Relaxed crystal structures

Li2MgSiTe3Se (Cm), relaxed in r2SCAN+rVV10:
{"group": "Cm", "cell": {"a": 8.473, "b": 8.642, "c": 7.376, "beta": 123.97}, "sites": [["Li", "4b", 0, 0.2295, 0], ["Mg", "2a", 0.484, 0, 0.4718], ["Si", "2a", 0.0041, 0, 0.476], ["Te", "2a", 0.6451, 0, 0.2205], ["Te", "4b", 0.1178, 0.23, 0.7269], ["Se", "2a", 0.1118, 0, 0.2508]]}

CsLi3MgTe3 (Cmme), relaxed in r2SCAN+rVV10:
{"group": "Cmme", "cell": {"a": 9.262, "b": 9.267, "c": 11.004}, "sites": [["Cs", "4d", 0, 0, 0.5], ["Mg", "4g", 0, 0.25, 0.1571], ["Li", "4g", 0, 0.25, 0.8417], ["Li", "8l", 0.25, 0, 0.1557], ["Te", "4c", 0, 0, 0], ["Te", "8n", 0.2481, 0.25, 0.2904]]}

CsLiMg2Te3 (P2221), relaxed in r2SCAN+rVV10:
{"group": "P222_1", "cell": {"a": 11.069, "b": 6.513, "c": 6.491}, "sites": [["Cs", "2d", 0.5, 0.2502, 0.25], ["Mg", "2a", 0.157, 0, 0], ["Mg", "2b", 0.8511, 0.5, 0], ["Li", "2a", 0.8324, 0, 0], ["Te", "2c", 0, 0.2407, 0.25], ["Te", "4e", 0.2914, 0.7462, 0.2521]]}

BaTeS3 (P21/m), relaxed in r2SCAN+rVV10:
{"group": "P2_1/m", "cell": {"a": 5.793, "b": 6.873, "c": 7.982, "beta": 116.05}, "sites": [["Ba", "2e", 0.3818, 0.25, 0.7038], ["Te", "2e", 0.088, 0.25, 0.1344], ["S", "2e", 0.4963, 0.25, 0.1391], ["S", "4f", 0.1381, 0.9812, 0.3294]]}
